Relaxed structures from a DFT study of the aqueous cleavage of the Si-O bond of SiH2(SiH3)-OH (a cluster model of silicon) by HF with H3O⁺; 3 further explicit waters, its parts already together

They can include metastable forms and fragments. Learned potentials proposed many of the starting structures.

The reactants' complex (1 F, 16 H, 5 O and 2 Si atoms, charge +1, singlet), relaxed in B3LYP-D4 in a continuum of water:
24
pbc="F F F"
Si -3.362 -1.188 -0.125
Si -1.295 -1.686 -1.115
O -0.193 -0.606 -0.452
F 1.407 3.055 0.425
O 0.572 -0.325 2.213
O -0.661 2.058 -0.209
O 2.474 -0.556 -1.006
O 2.549 0.872 1.191
H -3.261 -1.308 1.353
H -4.394 -2.137 -0.619
H -3.776 0.198 -0.467
H -0.862 -3.077 -0.818
H -1.332 -1.52 -2.591
H 0.755 -0.649 -0.739
H -0.984 2.39 -1.063
H 2.199 1.774 0.923
H 0.106 -0.491 1.362
H -0.012 0.259 2.723
H 0.484 2.638 0.121
H -0.517 1.082 -0.328
H 2.754 -0.126 -1.831
H 2.943 -1.407 -0.983
H 2.641 0.344 0.333
H 1.764 0.405 1.702

The products' complex (1 F, 16 H, 5 O and 2 Si atoms, charge +1, singlet), relaxed in B3LYP-D4 in a continuum of water:
24
pbc="F F F"
Si 1.713 1.891 -2.04
Si -0.055 0.347 -2.142
O -0.236 1.267 0.374
F -0.021 -0.292 -3.67
O -2.8 -1.91 -0.602
O 1.867 0.372 1.856
O -1.786 -0.552 1.346
O 0.162 -1.713 2.52
H 2.406 1.975 -3.354
H 1.206 3.242 -1.689
H 2.703 1.47 -1.015
H 0.109 -0.838 -1.273
H -1.409 0.932 -2.045
H -0.461 2.2 0.516
H -1.054 -1.105 1.822
H -3.481 -2.541 -0.317
H 0.565 1.082 0.928
H -2.136 -2.447 -1.065
H 2.648 0.214 1.301
H 2.192 0.897 2.606
H -1.276 0.231 0.935
H -2.175 -1.111 0.585
H 0.441 -2.548 2.112
H 0.878 -1.064 2.314

An intermediate (1 F, 16 H, 5 O and 2 Si atoms, charge +1, singlet), relaxed in B3LYP-D4 in a continuum of water:
24
pbc="F F F"
Si -0.813 1.875 0.495
Si -0.845 -0.121 1.731
O -2.654 -0.624 0.391
F 0.503 0.115 2.751
O -1.685 -0.867 -2.155
O 2.285 0.471 -0.924
O 0.904 -1.51 -1.532
O 2.932 0.449 1.519
H -2.074 2.624 0.744
H -0.721 1.603 -0.961
H 0.329 2.744 0.888
H -0.404 -1.373 1.09
H -1.888 -0.254 2.767
H 3.532 -0.281 1.743
H -3.435 -0.05 0.419
H -2.413 -0.717 -0.564
H -1.73 -0.017 -2.624
H -2.108 -1.508 -2.748
H 3.091 0.455 -1.469
H 1.691 -0.377 -1.173
H -0.029 -1.27 -1.762
H 0.835 -2.105 -0.768
H 2.127 0.305 2.061
H 2.568 0.433 0.081
